Relaxed structures: F-43m BP(110) on P63mc PbI2(0001) [4H polytype]

5 cells of BP(110) on 4 of PbI2(0001), with [001] along [11-20]; the film is strained by +0.9% and −1.1% in the plane and +0.0% along its normal. The learned potential PET-MAD placed the film on the substrate, for up to three pairs of terminations. DFT then relaxed up to 6 Å on each side of the interface, with the rest of the substrate held and the rest of the film rigid, and the same atoms of each slab alone.

The interface (70 B, 32 I, 70 P and 16 Pb atoms), relaxed in r2SCAN+rVV10:
188
Lattice="4.5697 0 0 0 15.8299 0 0 0 64" pbc="T T F"
I 4.567 2.634 7.242
I 2.283 6.591 7.242
I 4.567 10.549 7.242
I 2.283 14.507 7.242
Pb 2.284 1.314 9.127
Pb 4.569 5.272 9.127
Pb 2.284 9.229 9.127
Pb 4.569 13.187 9.127
I 2.281 3.953 11.004
I 4.566 7.91 11.004
I 2.281 11.868 11.004
I 4.566 15.825 11.004
I 2.285 1.319 14.333
I 0 5.277 14.333
I 2.285 9.234 14.333
I 0 13.192 14.333
Pb 0 2.638 16.215
Pb 2.285 6.596 16.215
Pb 0 10.553 16.215
Pb 2.285 14.511 16.215
I 0 0 18.096
I 2.285 3.957 18.096
I 0 7.915 18.096
I 2.285 11.872 18.096
I 0 2.638 21.394
I 2.285 6.596 21.394
I 0 10.553 21.394
I 2.285 14.511 21.394
Pb 2.285 1.319 23.276
Pb 0 5.277 23.276
Pb 2.285 9.234 23.276
Pb 0 13.192 23.276
I 0 0 25.157
I 2.285 3.957 25.157
I 0 7.915 25.157
I 2.285 11.872 25.157
I 2.317 1.283 28.424
I 2.306 9.203 28.446
I 4.541 5.268 28.479
I 4.568 13.19 28.483
Pb 0.016 2.591 30.299
Pb 0.009 10.527 30.312
Pb 2.272 6.587 30.358
Pb 2.3 14.517 30.363
I 2.335 3.901 32.157
I 4.517 7.905 32.246
I 2.327 11.865 32.167
I 4.551 15.823 32.266
P 1.861 1.502 35.681
P 1.849 4.669 35.712
P 1.866 7.829 35.702
P 1.85 10.989 35.711
P 1.861 14.158 35.682
B 2.812 3.083 36.167
B 2.815 6.246 36.175
B 2.815 9.412 36.174
B 2.812 12.576 36.166
B 2.816 15.745 36.152
B 0.777 1.5 37.409
P 4.228 3.081 37.42
B 0.773 4.663 37.43
P 4.231 6.245 37.425
B 0.775 7.829 37.419
P 4.231 9.412 37.425
B 0.773 10.994 37.429
P 4.229 12.578 37.42
B 0.776 14.16 37.41
P 4.231 15.745 37.41
P 1.916 1.496 39.014
B 3.058 3.079 39.036
P 1.916 4.663 39.025
B 3.058 6.247 39.038
P 1.915 7.83 39.021
B 3.058 9.412 39.038
P 1.916 10.996 39.024
B 3.058 12.579 39.036
P 1.915 14.161 39.015
B 3.06 15.744 39.029
B 0.782 1.496 40.625
P 4.206 3.079 40.628
B 0.781 4.662 40.63
P 4.206 6.246 40.629
B 0.781 7.829 40.628
P 4.206 9.412 40.629
B 0.781 10.996 40.63
P 4.207 12.579 40.628
B 0.782 14.163 40.625
P 4.205 15.745 40.625
P 1.92 1.497 42.228
B 3.066 3.08 42.228
P 1.92 4.663 42.228
B 3.066 6.246 42.228
P 1.92 7.829 42.228
B 3.066 9.412 42.228
P 1.92 10.995 42.228
B 3.066 12.578 42.228
P 1.92 14.161 42.228
B 3.066 15.744 42.228
B 0.781 1.497 43.829
P 4.205 3.08 43.829
B 0.781 4.663 43.829
P 4.205 6.246 43.829
B 0.781 7.829 43.829
P 4.205 9.412 43.829
B 0.781 10.995 43.829
P 4.205 12.578 43.829
B 0.781 14.161 43.829
P 4.205 15.744 43.829
P 1.92 1.497 45.429
B 3.066 3.08 45.429
P 1.92 4.663 45.429
B 3.066 6.246 45.429
P 1.92 7.829 45.429
B 3.066 9.412 45.429
P 1.92 10.995 45.429
B 3.066 12.578 45.429
P 1.92 14.161 45.429
B 3.066 15.744 45.429
B 0.781 1.497 47.03
P 4.205 3.08 47.03
B 0.781 4.663 47.03
P 4.205 6.246 47.03
B 0.781 7.829 47.03
P 4.205 9.412 47.03
B 0.781 10.995 47.03
P 4.205 12.578 47.03
B 0.781 14.161 47.03
P 4.205 15.744 47.03
P 1.92 1.497 48.63
B 3.066 3.08 48.631
P 1.92 4.663 48.63
B 3.066 6.246 48.631
P 1.92 7.829 48.63
B 3.066 9.412 48.631
P 1.92 10.995 48.63
B 3.066 12.578 48.631
P 1.92 14.161 48.63
B 3.066 15.744 48.631
B 0.781 1.497 50.231
P 4.205 3.08 50.231
B 0.781 4.663 50.231
P 4.205 6.246 50.231
B 0.781 7.829 50.231
P 4.205 9.412 50.231
B 0.781 10.995 50.231
P 4.205 12.578 50.231
B 0.781 14.161 50.231
P 4.205 15.744 50.231
P 1.92 1.497 51.831
B 3.066 3.08 51.832
P 1.92 4.663 51.831
B 3.066 6.246 51.832
P 1.92 7.829 51.831
B 3.066 9.412 51.832
P 1.92 10.995 51.831
B 3.066 12.578 51.832
P 1.92 14.161 51.831
B 3.066 15.744 51.832
B 0.78 1.497 53.422
P 4.202 3.08 53.435
B 0.78 4.663 53.422
P 4.202 6.246 53.435
B 0.78 7.829 53.422
P 4.202 9.412 53.435
B 0.78 10.995 53.422
P 4.202 12.578 53.435
B 0.78 14.161 53.422
P 4.202 15.744 53.435
P 1.952 1.497 55.032
P 1.952 4.663 55.032
P 1.952 7.829 55.032
P 1.952 10.995 55.032
P 1.952 14.161 55.032
B 3.07 3.078 55.051
B 3.07 6.244 55.051
B 3.07 9.41 55.051
B 3.07 12.576 55.051
B 3.07 15.742 55.051
B 0.544 1.496 56.292
B 0.544 4.662 56.292
B 0.544 7.828 56.292
B 0.544 10.994 56.292
B 0.544 14.16 56.292
P 4.163 3.079 56.764
P 4.163 6.244 56.764
P 4.163 9.41 56.764
P 4.163 12.576 56.764
P 4.163 15.742 56.764

The strained slab of F-43m BP(110) alone (70 B and 70 P atoms), relaxed in r2SCAN+rVV10:
140
Lattice="4.5697 0 0 0 15.8299 0 0 0 34.56" pbc="T T F"
P 1.853 1.497 6.744
P 1.853 4.662 6.744
P 1.853 7.827 6.744
P 1.853 10.994 6.745
P 1.853 14.161 6.744
B 2.806 3.079 7.221
B 2.806 6.245 7.221
B 2.806 9.41 7.221
B 2.805 12.578 7.222
B 2.806 15.744 7.221
B 0.768 1.497 8.466
P 4.223 3.08 8.471
B 0.768 4.663 8.466
P 4.223 6.246 8.471
B 0.769 7.829 8.466
P 4.223 9.411 8.471
B 0.768 10.995 8.467
P 4.223 12.577 8.471
B 0.768 14.16 8.467
P 4.223 15.744 8.471
P 1.908 1.497 10.068
B 3.05 3.08 10.085
P 1.907 4.663 10.068
B 3.05 6.246 10.085
P 1.908 7.83 10.068
B 3.051 9.412 10.085
P 1.908 10.995 10.068
B 3.051 12.578 10.085
P 1.908 14.161 10.068
B 3.051 15.744 10.085
B 0.773 1.497 11.676
P 4.197 3.08 11.677
B 0.772 4.663 11.676
P 4.197 6.246 11.677
B 0.772 7.829 11.676
P 4.197 9.412 11.677
B 0.772 10.995 11.675
P 4.197 12.579 11.678
B 0.773 14.161 11.676
P 4.197 15.744 11.677
P 1.909 1.498 13.276
B 3.056 3.08 13.276
P 1.909 4.664 13.276
B 3.056 6.246 13.276
P 1.909 7.83 13.276
B 3.056 9.412 13.276
P 1.909 10.995 13.276
B 3.056 12.578 13.276
P 1.909 14.161 13.276
B 3.056 15.744 13.276
B 0.771 1.497 14.877
P 4.194 3.081 14.877
B 0.771 4.663 14.877
P 4.194 6.247 14.877
B 0.771 7.829 14.877
P 4.194 9.412 14.877
B 0.771 10.995 14.877
P 4.194 12.579 14.877
B 0.771 14.161 14.877
P 4.194 15.745 14.877
P 1.909 1.498 16.477
B 3.056 3.08 16.477
P 1.909 4.664 16.477
B 3.056 6.246 16.477
P 1.909 7.83 16.477
B 3.056 9.412 16.477
P 1.909 10.995 16.477
B 3.056 12.578 16.477
P 1.909 14.161 16.477
B 3.056 15.744 16.477
B 0.771 1.497 18.078
P 4.194 3.081 18.078
B 0.771 4.663 18.078
P 4.194 6.247 18.078
B 0.771 7.829 18.078
P 4.194 9.412 18.078
B 0.771 10.995 18.078
P 4.194 12.579 18.078
B 0.771 14.161 18.078
P 4.194 15.745 18.078
P 1.909 1.498 19.678
B 3.056 3.08 19.679
P 1.909 4.664 19.678
B 3.056 6.246 19.679
P 1.909 7.83 19.678
B 3.056 9.412 19.679
P 1.909 10.995 19.678
B 3.056 12.578 19.679
P 1.909 14.161 19.678
B 3.056 15.744 19.679
B 0.771 1.497 21.279
P 4.194 3.081 21.279
B 0.771 4.663 21.279
P 4.194 6.247 21.279
B 0.771 7.829 21.279
P 4.194 9.412 21.279
B 0.771 10.995 21.279
P 4.194 12.579 21.279
B 0.771 14.161 21.279
P 4.194 15.745 21.279
P 1.909 1.498 22.879
B 3.056 3.08 22.88
P 1.909 4.664 22.879
B 3.056 6.246 22.88
P 1.909 7.83 22.879
B 3.056 9.412 22.88
P 1.909 10.995 22.879
B 3.056 12.578 22.88
P 1.909 14.161 22.879
B 3.056 15.744 22.88
B 0.77 1.497 24.47
P 4.192 3.08 24.483
B 0.77 4.663 24.47
P 4.192 6.246 24.483
B 0.77 7.829 24.47
P 4.192 9.412 24.483
B 0.77 10.995 24.47
P 4.192 12.578 24.483
B 0.77 14.161 24.47
P 4.192 15.744 24.483
P 1.942 1.497 26.08
B 3.059 3.078 26.099
P 1.942 4.663 26.08
B 3.059 6.244 26.099
P 1.942 7.829 26.08
B 3.059 9.41 26.099
P 1.942 10.995 26.08
B 3.059 12.576 26.099
P 1.942 14.161 26.08
B 3.059 15.742 26.099
B 0.534 1.496 27.34
B 0.534 4.662 27.34
B 0.534 7.828 27.34
B 0.534 10.994 27.34
B 0.534 14.16 27.34
P 4.153 3.079 27.812
P 4.153 6.245 27.812
P 4.153 9.411 27.812
P 4.153 12.577 27.812
P 4.153 15.743 27.812
